Relaxed surfaces of IGaZnO6 (P321)

Miller indices refer to the conventional cell with roughly a = 8.6 Å, c = 4.5 Å. A slab's termination, or an adsorbate's site, needn't be the most stable one. Unless it was free, the lattice is the bulk crystal's, which may come from another functional.

A (03-32) slab (21 Ga, 21 I, 126 O and 21 Zn atoms), relaxed in r2SCAN+rVV10:
189
Lattice="8.4965 0 0 0 20.0483 0 0 0 25.2261" pbc="T T F"
O 1.327 18.694 6.568
O 0.368 19.532 6.597
O 1.428 6.836 7.049
O 4.183 13.229 6.979
O 1.528 9.972 7.112
O 1.204 13.407 7.275
O 3.691 0.138 7.411
O 7.121 6.716 7.443
I 4.199 11.419 7.434
O 7.096 13.73 7.399
I 8.192 8.156 7.457
O 4.137 6.846 7.608
Zn 2.752 8.365 7.589
O 1.577 15.906 7.63
O 1.311 3.239 7.691
O 4.217 3.171 7.744
O 4.525 16.377 7.702
Zn 2.84 1.958 7.815
O 7.036 2.955 7.842
I 0.012 14.773 7.806
Zn 3.577 14.81 7.787
Ga 1.547 5.245 7.884
Ga 1.142 11.525 7.914
O 7.514 16.329 7.86
O 6.965 9.466 7.962
O 4.237 9.587 8.097
Ga 1.509 17.697 8.238
O 2.839 11.793 8.715
O 5.68 18.641 8.726
O 5.498 11.548 8.761
I 8.404 3.004 9.034
O 0.094 4.891 9.048
Ga 5.78 16.67 8.967
O 0.155 1.157 9.149
Ga 5.395 3.173 9.108
O 8.27 11.703 9.141
O 3.01 18.251 9.139
O 0.061 18.463 9.14
I 4.181 19.777 9.129
Zn 7.147 20.018 9.05
O 2.865 5.137 9.168
O 5.531 5.146 9.209
O 5.488 1.06 9.264
O 0.134 7.805 9.285
Zn 6.637 13.002 9.298
I 4.223 6.473 9.371
Ga 5.701 9.539 9.401
Zn 7.197 6.251 9.454
O 2.786 0.913 9.612
O 2.85 7.795 9.6
O 8.481 14.458 9.598
O 5.56 14.585 9.572
O 2.858 14.459 9.715
O 5.624 7.668 9.758
O 7.024 3.117 10.316
O 1.199 2.967 10.465
O 1.348 10.073 10.521
O 1.288 16.704 10.635
O 7.083 16.823 10.648
O 4.081 3.155 10.728
Zn 2.989 11.469 10.711
O 4.446 16.464 10.689
Ga 1.47 8.13 10.823
O 7.163 9.915 10.792
O 4.342 9.985 10.851
I 4.282 14.638 10.928
Zn 2.401 4.537 11.001
I 8.438 11.249 10.986
Ga 1.251 14.584 11.018
I 8.47 18.038 10.993
O 4.382 19.32 10.976
Ga 1.578 1.144 11.094
O 1.294 12.581 11.112
O 7.214 19.424 11.135
O 4.067 6.057 11.21
Zn 3.051 17.796 11.163
O 1.226 6.135 11.254
O 7.086 12.522 11.267
O 4.38 12.795 11.256
O 1.38 19.242 11.301
O 7.031 5.937 11.42
O 2.821 14.843 12.134
O 5.646 1.55 12.196
Zn 7.211 3.048 12.276
O 0.106 8.02 12.298
O 5.542 14.626 12.326
O 2.955 1.372 12.417
O 0.097 1.495 12.42
O 2.797 8.375 12.362
O 8.405 14.811 12.419
Ga 5.74 19.706 12.412
I 4.234 2.769 12.536
O 5.53 8.216 12.497
Ga 5.365 6.164 12.613
I 8.446 6.164 12.613
Zn 6.712 16.188 12.613
O 5.53 4.112 12.729
I 4.234 9.559 12.69
O 0.097 10.833 12.806
O 2.955 10.956 12.809
Ga 5.74 12.67 12.814
O 8.405 17.565 12.807
O 2.797 3.953 12.865
O 0.106 4.308 12.928
Zn 7.211 9.279 12.95
O 5.542 17.75 12.9
O 5.646 10.778 13.03
O 2.821 17.533 13.092
O 7.031 6.39 13.806
O 1.38 13.134 13.925
O 1.226 6.193 13.972
O 4.067 6.271 14.016
O 4.38 19.581 13.97
O 7.086 19.854 13.959
Ga 1.578 11.184 14.132
O 7.214 12.952 14.091
Zn 3.051 14.58 14.063
O 1.294 19.795 14.114
I 8.438 1.079 14.24
Zn 2.401 7.79 14.225
I 8.47 14.338 14.233
Ga 1.251 17.792 14.208
O 4.382 13.056 14.25
I 4.282 17.738 14.298
O 4.342 2.343 14.375
O 7.163 2.413 14.434
Ga 1.47 4.197 14.404
Zn 2.989 0.859 14.515
O 4.081 9.172 14.498
O 4.446 15.912 14.537
O 7.083 15.553 14.578
O 1.288 15.672 14.591
O 1.348 2.254 14.705
O 1.199 9.361 14.761
O 7.024 9.21 14.91
O 5.624 4.66 15.468
O 2.858 17.917 15.511
O 2.85 4.532 15.627
O 2.786 11.414 15.615
O 8.481 17.918 15.628
O 5.56 17.791 15.654
Ga 5.701 2.788 15.825
Zn 7.197 6.077 15.772
O 0.134 4.523 15.941
I 4.223 5.854 15.855
Zn 6.637 19.374 15.928
O 5.531 7.181 16.017
O 5.488 11.267 15.963
O 8.27 0.625 16.085
O 2.865 7.191 16.058
Ga 5.395 9.155 16.118
O 0.155 11.171 16.077
I 4.181 12.599 16.097
O 0.061 13.913 16.086
O 3.01 14.125 16.087
O 0.094 7.437 16.179
I 8.404 9.324 16.192
Zn 7.147 12.358 16.176
Ga 5.78 15.706 16.259
O 2.839 0.535 16.512
O 5.498 0.78 16.465
O 5.68 13.735 16.501
Ga 1.509 14.679 16.988
O 4.237 2.741 17.129
Ga 1.142 0.803 17.313
O 6.965 2.862 17.264
Ga 1.547 7.083 17.343
O 7.036 9.373 17.384
Zn 2.84 10.37 17.411
O 7.514 16.047 17.366
I 0.012 17.603 17.42
Zn 3.577 17.566 17.439
O 1.311 9.089 17.535
O 4.217 9.157 17.482
O 4.525 15.999 17.524
Zn 2.752 3.963 17.637
O 4.137 5.482 17.618
O 1.577 16.47 17.597
I 4.199 0.908 17.792
I 8.192 4.172 17.769
O 7.121 5.611 17.783
O 3.691 12.19 17.815
O 7.096 18.646 17.827
O 1.204 18.969 17.951
O 1.528 2.355 18.114
O 1.428 5.491 18.177
O 4.183 19.147 18.247
O 0.368 12.844 18.629
O 1.327 13.682 18.658

A (03-32) slab (21 Ga, 21 I, 126 O and 21 Zn atoms), relaxed in r2SCAN+rVV10:
189
Lattice="8.4965 0 0 0 20.0483 0 0 0 25.2261" pbc="T T F"
O 1.186 18.736 6.569
O 0.183 19.529 6.645
O 4.189 13.24 6.99
O 1.433 6.842 7.05
O 1.542 9.988 7.11
O 1.218 13.422 7.282
O 3.71 0.144 7.404
O 7.126 6.724 7.441
I 4.201 11.428 7.441
O 7.108 13.729 7.397
I 8.197 8.163 7.461
O 4.142 6.853 7.606
Zn 2.757 8.371 7.59
O 1.577 15.926 7.629
O 1.32 3.238 7.696
O 4.234 3.179 7.745
O 4.532 16.366 7.7
Zn 2.856 1.965 7.816
O 7.05 2.94 7.846
I 0.015 14.784 7.807
Zn 3.553 14.816 7.793
Ga 1.55 5.249 7.884
Ga 1.149 11.536 7.918
O 7.506 16.33 7.855
O 6.968 9.47 7.964
O 4.24 9.594 8.1
Ga 1.498 17.731 8.205
O 2.844 11.8 8.723
O 5.681 18.632 8.718
O 5.503 11.552 8.765
I 8.413 3.004 9.04
O 0.095 4.893 9.042
Ga 5.78 16.664 8.974
Zn 7.162 20.005 9.012
Ga 5.406 3.169 9.115
O 8.275 11.706 9.142
O 3.005 18.253 9.118
O 0.059 18.455 9.149
I 4.188 19.775 9.12
O 0.163 1.156 9.18
O 2.872 5.139 9.164
O 5.537 5.15 9.207
O 5.502 1.053 9.259
O 0.137 7.808 9.288
Zn 6.644 13.007 9.298
I 4.229 6.477 9.369
Ga 5.704 9.546 9.406
Zn 7.201 6.254 9.454
O 2.795 0.915 9.605
O 2.853 7.797 9.6
O 8.484 14.465 9.597
O 5.564 14.587 9.578
O 2.857 14.46 9.719
O 5.628 7.672 9.759
O 7.031 3.128 10.318
O 1.207 2.976 10.468
O 1.35 10.076 10.525
O 7.084 16.818 10.65
O 4.088 3.156 10.724
Zn 2.989 11.472 10.72
O 4.444 16.465 10.685
O 1.288 16.7 10.655
Ga 1.476 8.134 10.827
O 7.166 9.918 10.793
O 4.343 9.988 10.854
I 4.283 14.639 10.932
Zn 2.411 4.544 11.001
I 8.44 11.253 10.989
Ga 1.251 14.595 11.021
I 8.468 18.035 10.997
O 4.381 19.314 10.966
Ga 1.573 1.141 11.08
O 1.295 12.585 11.114
O 7.214 19.42 11.132
O 4.072 6.058 11.209
Zn 3.045 17.795 11.152
O 1.23 6.137 11.254
O 7.086 12.524 11.268
O 4.383 12.796 11.259
O 1.382 19.239 11.299
O 7.035 5.939 11.42
O 2.824 14.842 12.139
O 5.648 1.546 12.192
Zn 7.214 3.047 12.28
O 0.109 8.02 12.299
O 5.54 14.628 12.331
O 2.954 1.372 12.408
O 0.098 1.493 12.418
O 2.802 8.374 12.363
O 8.399 14.808 12.414
Ga 5.742 19.702 12.404
I 4.236 2.765 12.532
O 5.532 8.218 12.499
Ga 5.37 6.164 12.613
I 8.45 6.164 12.613
Zn 6.712 16.188 12.613
O 5.532 4.109 12.728
I 4.236 9.563 12.694
O 0.098 10.834 12.808
O 2.954 10.956 12.818
Ga 5.742 12.674 12.822
O 8.399 17.568 12.812
O 2.802 3.953 12.863
O 0.109 4.308 12.927
Zn 7.214 9.281 12.947
O 5.54 17.748 12.896
O 5.648 10.781 13.034
O 2.824 17.534 13.088
O 7.035 6.388 13.807
O 1.382 13.137 13.927
O 1.23 6.191 13.972
O 4.072 6.269 14.017
O 4.383 19.58 13.967
O 7.086 19.852 13.958
Ga 1.573 11.187 14.146
O 7.214 12.956 14.094
Zn 3.045 14.581 14.074
O 1.295 19.791 14.112
I 8.44 1.074 14.237
Zn 2.411 7.784 14.225
I 8.468 14.341 14.229
Ga 1.251 17.781 14.205
O 4.381 13.062 14.26
I 4.283 17.737 14.295
O 4.343 2.339 14.372
O 7.166 2.41 14.433
Ga 1.476 4.194 14.399
Zn 2.989 0.856 14.506
O 4.088 9.171 14.502
O 4.444 15.911 14.541
O 7.084 15.558 14.577
O 1.288 15.676 14.571
O 1.35 2.251 14.701
O 1.207 9.352 14.758
O 7.031 9.2 14.908
O 5.628 4.656 15.467
O 2.857 17.916 15.507
O 2.853 4.531 15.626
O 2.795 11.413 15.621
O 5.564 17.789 15.648
O 8.484 17.911 15.629
Ga 5.704 2.782 15.821
Zn 7.201 6.074 15.772
O 0.137 4.52 15.938
I 4.229 5.851 15.857
Zn 6.644 19.369 15.928
O 5.537 7.177 16.02
O 0.163 11.172 16.046
O 5.502 11.274 15.967
O 8.275 0.622 16.084
O 2.872 7.189 16.062
Ga 5.406 9.159 16.111
I 4.188 12.601 16.107
O 0.059 13.921 16.078
O 3.005 14.123 16.108
O 0.095 7.434 16.185
I 8.413 9.323 16.186
Zn 7.162 12.371 16.214
Ga 5.78 15.712 16.252
O 2.844 0.528 16.504
O 5.503 0.775 16.461
O 5.681 13.744 16.508
Ga 1.498 14.645 17.021
O 4.24 2.734 17.127
Ga 1.149 0.791 17.308
O 6.968 2.857 17.262
Ga 1.55 7.078 17.342
O 7.05 9.387 17.38
Zn 2.856 10.362 17.41
O 7.506 16.046 17.371
I 0.015 17.592 17.419
Zn 3.553 17.56 17.433
O 1.32 9.09 17.53
O 4.234 9.149 17.481
O 4.532 16.01 17.526
Zn 2.757 3.956 17.636
O 4.142 5.475 17.62
O 1.577 16.45 17.597
I 4.201 0.9 17.785
I 8.197 4.164 17.765
O 7.126 5.604 17.785
O 3.71 12.184 17.822
O 7.108 18.647 17.829
O 1.218 18.954 17.944
O 1.542 2.34 18.116
O 1.433 5.486 18.176
O 4.189 19.136 18.236
O 0.183 12.847 18.581
O 1.186 13.64 18.657

A (10-10) slab (6 Ga, 6 I, 36 O and 6 Zn atoms), relaxed in r2SCAN+rVV10:
54
Lattice="4.5383 0 0 0 8.4965 0 0 0 29.643" pbc="T T F"
O 3.572 0.059 6.993
O 1.248 7.313 7.663
O 1.478 1.639 7.932
I 2.436 0.121 8.307
Zn 2.396 2.879 9.103
Ga 0.357 6.787 9.152
O 3.14 7.045 9.31
O 3.387 1.203 9.58
O 3.528 4.307 9.553
O 1.097 8.264 10.142
O 1.081 5.465 10.252
O 1.034 2.764 10.505
Ga 0.058 1.069 11.128
I 4.503 4.171 11.113
Zn 2.328 6.824 11.158
O 3.536 2.734 11.814
O 3.533 5.506 12.01
O 3.4 8.323 12.068
O 1.273 1.224 12.742
O 0.992 4.343 12.688
O 1.272 7.06 12.912
Zn 2.246 2.937 13.292
I 2.332 8.442 13.626
Ga 0.007 5.73 13.785
O 3.396 1.35 14.281
O 3.265 4.287 14.47
O 3.4 7.149 14.491
O 1.273 0.038 15.173
O 1.139 2.901 15.152
O 1.142 5.598 15.362
Ga 4.531 1.481 15.858
I 2.206 4.193 16.017
Zn 2.293 7.185 16.351
O 3.266 2.811 16.731
O 3.265 5.473 16.901
O 3.547 0.095 16.955
O 1.006 1.257 17.633
O 1.138 4.075 17.575
O 1.002 6.983 17.829
Zn 2.21 2.576 18.485
Ga 4.48 5.317 18.515
I 0.035 8.419 18.53
O 3.505 7.012 19.138
O 3.457 1.217 19.391
O 3.441 4.015 19.501
O 1.01 0.059 20.09
O 1.151 5.451 20.063
O 1.398 2.797 20.333
Ga 4.181 2.538 20.491
Zn 2.142 7.127 20.54
I 2.102 4.369 21.336
O 3.06 5.887 21.711
O 3.29 3.064 21.98
O 0.967 4.307 22.65

A (10-10) slab (9 Ga, 9 I, 54 O and 9 Zn atoms), relaxed in r2SCAN+rVV10 with the first 33 atoms held:
81
Lattice="4.5383 0 0 0 8.4965 0 0 0 37.0012" pbc="T T F"
O 3.392 1.408 14.263
O 3.273 4.342 14.498
O 3.392 7.214 14.48
O 1.266 0.094 15.145
O 1.146 2.966 15.163
O 1.146 5.656 15.38
Ga 0 1.541 15.832
I 2.213 4.248 16.048
Zn 2.269 7.24 16.324
O 3.273 2.859 16.741
O 3.525 0.149 16.931
O 3.273 5.543 16.904
O 1.014 1.285 17.587
O 1.146 4.123 17.601
O 1.014 7.063 17.845
I 0 0 18.501
Zn 2.269 2.513 18.501
Ga 0 5.415 18.501
O 3.525 7.063 19.157
O 3.525 1.285 19.414
O 3.392 4.123 19.4
O 1.014 0.149 20.07
O 1.266 5.543 20.097
O 1.266 2.859 20.26
Zn 2.269 7.24 20.677
I 2.325 4.248 20.953
Ga 0 1.541 21.169
O 3.392 5.656 21.622
O 3.392 2.966 21.838
O 3.273 0.094 21.856
O 1.266 4.342 22.503
O 1.146 7.214 22.521
O 1.146 1.408 22.738
O 3.568 0.119 7.002
O 1.244 7.369 7.66
O 1.47 1.699 7.933
I 2.426 0.18 8.31
Zn 2.392 2.94 9.103
Ga 0.351 6.845 9.148
O 3.135 7.104 9.309
O 3.38 1.264 9.58
O 3.517 4.372 9.561
O 1.094 8.325 10.132
O 1.07 5.527 10.256
O 1.025 2.827 10.502
Ga 0.055 1.132 11.121
I 4.496 4.231 11.118
Zn 2.327 6.872 11.151
O 3.53 2.794 11.817
O 3.524 5.559 12.022
O 3.4 8.379 12.053
O 1.273 1.289 12.729
O 0.987 4.4 12.694
O 1.267 7.115 12.901
Zn 2.249 3.005 13.306
I 2.329 0.004 13.605
Ga 0.006 5.783 13.798
Ga 4.532 5.783 23.203
I 2.209 0.004 23.396
Zn 2.289 3.005 23.695
O 3.271 7.115 24.1
O 3.265 1.289 24.273
O 3.551 4.4 24.307
O 1.139 8.379 24.948
O 1.014 5.559 24.98
O 1.009 2.794 25.184
Zn 2.212 6.872 25.85
Ga 4.483 1.132 25.88
I 0.042 4.231 25.883
O 3.513 2.827 26.499
O 3.468 5.527 26.746
O 3.444 8.325 26.869
O 1.158 1.264 27.421
O 1.021 4.372 27.44
O 1.403 7.104 27.692
Zn 2.146 2.94 27.898
Ga 4.187 6.845 27.853
I 2.112 0.18 28.691
O 3.068 1.699 29.068
O 3.295 7.369 29.341
O 0.97 0.119 30

A (03-32) slab (33 Ga, 33 I, 198 O and 33 Zn atoms), relaxed in r2SCAN+rVV10 with the first 105 atoms held:
297
Lattice="8.4965 0 0 0 20.0483 0 0 0 31.8887" pbc="T T F"
I 4.248 9.544 12.654
O 0.094 10.85 12.736
O 5.543 4.132 12.768
Zn 7.24 9.303 12.8
O 2.966 10.917 12.837
Ga 5.789 12.688 12.76
O 8.371 17.611 12.827
O 2.859 4.013 12.879
O 0.149 4.323 12.935
O 5.533 17.711 12.914
O 5.656 10.758 12.984
O 2.814 17.522 13.089
O 7.063 6.371 13.803
O 1.408 13.134 13.908
O 1.285 6.181 13.978
O 4.397 19.57 13.957
O 7.108 19.88 14.013
O 4.123 6.282 14.065
Ga 1.541 11.205 14.132
O 7.214 12.975 14.055
Zn 2.992 14.59 14.091
O 1.295 19.76 14.123
O 4.342 13.043 14.155
I 0 14.349 14.237
I 0 1.06 14.32
Zn 2.513 7.705 14.279
Ga 1.167 17.729 14.279
I 4.248 17.729 14.279
O 4.342 2.366 14.402
Ga 1.541 4.205 14.425
O 1.295 15.698 14.434
Zn 2.992 0.819 14.466
O 7.214 2.434 14.502
O 4.123 9.128 14.492
O 7.108 15.578 14.544
O 1.408 2.275 14.649
O 1.285 9.228 14.58
O 4.397 15.888 14.601
O 7.063 9.039 14.755
O 2.814 17.936 15.468
O 5.656 4.651 15.574
O 0.149 11.087 15.622
O 5.533 17.747 15.643
O 2.966 4.492 15.721
O 2.859 11.397 15.679
O 8.371 17.847 15.731
Ga 5.789 2.721 15.798
O 0.094 4.56 15.821
Zn 7.24 6.107 15.757
O 5.543 11.277 15.789
I 4.248 5.866 15.903
I 0 9.246 15.944
Ga 5.415 9.246 15.944
Zn 6.762 19.27 15.944
I 4.248 12.625 15.986
O 5.543 7.214 16.1
Zn 7.24 12.385 16.132
O 0.094 13.932 16.068
Ga 5.789 15.77 16.091
O 8.371 0.645 16.158
O 5.533 0.745 16.245
O 2.859 7.095 16.21
O 2.966 13.999 16.168
O 0.149 7.405 16.266
O 5.656 13.84 16.315
O 2.814 0.556 16.42
O 7.063 9.453 17.134
O 1.408 16.216 17.239
O 4.397 2.603 17.288
O 7.108 2.913 17.344
O 1.285 9.263 17.309
O 4.123 9.364 17.397
O 7.214 16.057 17.386
Zn 2.992 17.672 17.423
O 1.295 2.794 17.455
Ga 1.541 14.287 17.463
O 4.342 16.125 17.487
Ga 1.167 0.763 17.61
I 4.248 0.763 17.61
Zn 2.513 10.787 17.61
I 0 17.431 17.569
I 0 4.142 17.651
O 4.342 5.448 17.733
Zn 2.992 3.901 17.797
O 7.214 5.516 17.834
Ga 1.541 7.287 17.757
O 4.123 12.21 17.823
O 1.295 18.779 17.765
O 1.285 12.31 17.911
O 7.108 18.66 17.876
O 4.397 18.97 17.932
O 1.408 5.357 17.981
O 7.063 12.121 18.086
O 2.814 0.969 18.8
O 5.656 7.733 18.905
O 5.533 0.78 18.975
O 0.149 14.168 18.954
O 2.859 14.478 19.01
O 8.371 0.88 19.062
Ga 5.789 5.803 19.129
O 2.966 7.574 19.052
Zn 7.24 9.189 19.088
O 5.543 14.359 19.12
O 0.094 7.642 19.152
I 4.248 8.948 19.234
O 1.198 18.789 6.594
O 0.187 19.572 6.674
O 1.463 6.832 7.048
O 4.211 13.245 6.967
O 1.599 10.024 7.056
O 1.249 13.464 7.266
O 3.717 0.159 7.437
O 7.163 6.715 7.424
I 4.211 11.429 7.406
O 7.137 13.751 7.373
I 8.231 8.154 7.45
O 4.172 6.848 7.596
Zn 2.782 8.368 7.567
O 1.584 15.966 7.626
O 1.332 3.235 7.721
O 4.537 16.385 7.691
Zn 2.868 1.97 7.843
O 4.249 3.182 7.771
I 0.034 14.814 7.802
Zn 3.578 14.82 7.778
O 7.066 2.941 7.879
Ga 1.57 5.241 7.889
O 6.989 9.458 7.92
Ga 1.184 11.567 7.866
O 7.511 16.35 7.856
O 4.258 9.591 8.068
Ga 1.509 17.764 8.215
O 5.527 11.546 8.722
O 2.87 11.81 8.7
O 5.685 18.648 8.738
Ga 5.78 16.679 8.975
Zn 7.169 20.015 9.023
I 8.429 3.012 9.074
Ga 5.426 3.167 9.139
O 0.119 4.9 9.058
O 8.3 11.711 9.084
O 3.014 18.266 9.14
O 0.173 1.165 9.221
O 2.901 5.137 9.162
O 5.566 5.153 9.205
Zn 6.643 13.019 9.248
O 0.066 18.473 9.165
I 4.195 19.791 9.156
O 5.515 1.067 9.291
O 0.16 7.807 9.279
I 4.257 6.477 9.359
Ga 5.722 9.547 9.357
Zn 7.226 6.26 9.453
O 2.804 0.931 9.643
O 2.878 7.794 9.584
O 0.003 14.477 9.587
O 5.571 14.599 9.556
O 5.653 7.678 9.742
O 2.864 14.474 9.699
O 7.05 3.141 10.355
O 1.223 2.985 10.502
O 1.377 10.073 10.493
O 7.188 9.922 10.726
Zn 3.008 11.48 10.703
O 4.453 16.472 10.668
O 1.29 16.715 10.679
O 7.094 16.836 10.65
O 4.119 3.171 10.753
Ga 1.509 8.128 10.817
O 4.343 9.979 10.824
I 8.467 11.265 10.925
I 4.287 14.644 10.912
Zn 2.446 4.54 10.999
Ga 1.252 14.619 11.027
I 8.474 18.055 11.014
O 4.395 19.325 10.997
Ga 1.565 1.149 11.121
O 1.317 12.588 11.074
O 4.104 6.061 11.204
O 7.098 12.52 11.203
O 4.405 12.796 11.223
Zn 3.056 17.799 11.167
O 7.214 19.436 11.151
O 1.27 6.131 11.252
O 1.39 19.253 11.31
O 7.07 5.942 11.419
O 2.84 14.838 12.123
O 5.67 1.563 12.242
Zn 7.251 3.036 12.327
O 0.14 8.009 12.27
O 5.546 14.636 12.306
O 2.971 1.4 12.425
O 2.845 8.336 12.359
O 8.391 14.777 12.396
Ga 5.772 19.705 12.449
O 0.102 1.484 12.477
O 5.545 8.202 12.47
I 4.26 2.783 12.563
Ga 5.407 6.157 12.597
I 8.491 6.158 12.611
Zn 6.74 16.175 12.59
Zn 6.74 2.316 19.298
Ga 5.407 12.335 19.291
I 8.491 12.333 19.278
I 4.26 15.709 19.326
O 5.545 10.289 19.418
O 0.102 17.008 19.412
Ga 5.772 18.835 19.44
O 8.391 3.715 19.493
O 2.845 10.156 19.53
O 2.971 17.091 19.464
O 5.546 3.856 19.583
O 0.14 10.482 19.618
Zn 7.251 15.456 19.562
O 5.67 16.929 19.647
O 2.84 3.653 19.765
O 7.07 12.549 20.469
O 1.27 12.361 20.636
O 1.39 19.287 20.578
Zn 3.056 0.693 20.722
O 4.405 5.696 20.666
O 7.098 5.972 20.686
O 4.104 12.43 20.685
O 7.214 19.104 20.737
O 1.317 5.904 20.815
Ga 1.565 17.343 20.768
I 8.474 0.437 20.875
Ga 1.252 3.872 20.862
Zn 2.446 13.951 20.89
O 4.395 19.215 20.892
I 4.287 3.847 20.977
I 8.467 7.227 20.964
O 4.343 8.512 21.065
Ga 1.509 10.363 21.072
O 4.119 15.321 21.136
O 7.094 1.656 21.239
O 1.29 1.776 21.21
O 4.453 2.019 21.22
Zn 3.008 7.011 21.186
O 7.188 8.57 21.162
O 1.377 8.418 21.396
O 1.223 15.506 21.387
O 7.05 15.35 21.534
O 5.653 10.813 22.147
O 2.864 4.017 22.189
O 2.804 17.561 22.246
O 5.571 3.893 22.333
O 0.003 4.015 22.302
O 2.878 10.697 22.305
Zn 7.226 12.232 22.436
Ga 5.722 8.944 22.532
I 4.257 12.015 22.53
Zn 6.643 5.472 22.641
O 0.16 10.684 22.609
O 5.515 17.424 22.597
O 0.066 0.018 22.724
O 3.014 0.225 22.749
O 5.566 13.339 22.683
O 2.901 13.354 22.727
Ga 5.426 15.325 22.75
O 0.173 17.327 22.668
I 4.195 18.749 22.733
O 8.3 6.78 22.804
O 0.119 13.592 22.831
I 8.429 15.48 22.815
Ga 5.78 1.812 22.913
Zn 7.169 18.524 22.866
O 2.87 6.682 23.189
O 5.527 6.946 23.167
O 5.685 19.891 23.151
Ga 1.509 0.727 23.674
O 4.258 8.901 23.82
O 7.511 2.142 24.033
Ga 1.184 6.924 24.023
O 6.989 9.033 23.968
Ga 1.57 13.25 24
O 7.066 15.551 24.01
Zn 2.868 16.521 24.046
I 0.034 3.677 24.087
Zn 3.578 3.671 24.11
O 4.249 15.31 24.118
O 4.537 2.107 24.197
O 1.332 15.257 24.167
O 1.584 2.526 24.263
Zn 2.782 10.124 24.322
O 4.172 11.644 24.293
I 8.231 10.338 24.439
O 7.137 4.741 24.516
I 4.211 7.063 24.483
O 7.163 11.777 24.464
O 3.717 18.333 24.451
O 1.249 5.028 24.623
O 1.599 8.467 24.832
O 1.463 11.66 24.841
O 4.211 5.247 24.921
O 0.187 18.968 25.214
O 1.198 19.751 25.295
